Tetragonal CsBiF4 from first principles

This crystal was derived from NaBiF4 (P4/mmm; itself a constructed crystal) by replacing Na by Cs.

How was it computed?
We optimised the atoms and lattice with plane-wave HSE06 in VASP, keeping the symmetry. For comparison we relaxed it with r2SCAN (VASP) and the machine-learned potential SevenNet-l3i5.

Computing times, on virtual CPUs of a shared Intel Xeon server
Method | k-points | One run
HSE06 (VASP) | 4×4×3 | 5.6 min on 4 CPUs
r2SCAN (VASP) | 7×7×5 | 3 min on 1 CPU
SCAN (VASP) | 7×7×5 | 3.9 min on 1 CPU
M11-L (VASP) | 7×7×5 | 26 min on 1 CPU
DD-PBE0 (VASP) | 4×4×3 | 4.4 min on 2 CPUs
HSE06+BSE (VASP) | 7×7×5 | 11 min on 16 CPUs
SevenNet-l3i5 | n/a | under 1 s on 1 CPU
One run is the wall time to compute the 6-atom cell from scratch, at fixed geometry with those k-points, plus any analysis of its bands, orbitals and charges, which differs between methods. One run of DD-PBE0 (VASP) leaves out the run for its permittivity. Semilocal runs correct the energies, forces and stresses of HSE06 (VASP) for a coarse k-mesh, and a single run's time leaves them out. The time of a method with +BSE in its name includes its semilocal bands and screening, but not the run whose gap it borrows.

Spin-orbit coupling is left out of the properties listed below, though the crystal holds Bi. The HSE06 k-mesh is coarse, which can put its gap about 0.05 eV off.

What does the calculation predict?
Band gap (eV): HSE06 gives 4.81, r2SCAN gives 4.01
Formation energy (eV/atom): HSE06 gives −2.588, r2SCAN gives −2.741, SevenNet-l3i5 gives −2.601
Volume per atom (Å³): HSE06 gives 19.00, r2SCAN gives 18.84, SevenNet-l3i5 gives 19.23
Bulk modulus (GPa): SevenNet-l3i5 gives 54
Harmonic-mean electron mass (m_e): r2SCAN gives 0.508
Harmonic-mean hole mass (m_e): r2SCAN gives 3.72

In HSE06 the gap is indirect. M11-L in the program VASP disagrees on the harmonic-mean hole mass, giving 1.66 m_e. The hybrid DD-PBE0 in the program VASP disagrees on the band gap, giving 6.35 eV. Excitons were added by the Bethe-Salpeter equation (HSE06+BSE, in VASP), on PBEsol bands moved rigidly to the gap of HSE06. In tests, such excitons' binding energies lay up to 35% above those of published calculations. The ions are held still. In a polar crystal their screening weakens the real binding, at times severalfold if it is well under 1 eV. The equation's k-mesh and limited bands can put its refractive index 5% off, or 10% near the absorption edge. HSE06's gap is often 1 to 3 eV too narrow in a wide-gap crystal, and about 1 eV in a thin film, which puts the excitons too low by as much, and an index up to 15% too high. In HSE06+BSE, the lowest direct exciton's binding energy is 0.91 eV, the lowest bright exciton's energy is 5.01 eV and the mean refractive index at 589 nm is 1.83. The binding energy counts from the smallest direct gap, and that exciton is bright.

What is known of its stability?
At 0 K, PBEsol in the program Quantum ESPRESSO finds no imaginary vibration at the zone centre, though r2SCAN finds it unstable, with imaginary vibration at the zone centre (down to 34i cm⁻¹).

Where are the atoms?
{"space_group": "P4/mmm (No. 123)", "abc_angstrom": [4.028, 4.028, 7.028], "angles": [90, 90, 90], "sites": [["F", "4i", 0, 0.5, 0.3146], ["Cs", "1a", 0, 0, 0], ["Bi", "1d", 0.5, 0.5, 0.5]]}

Cs has 8 F at 2.99 Å; Bi has 8 F at 2.40 Å.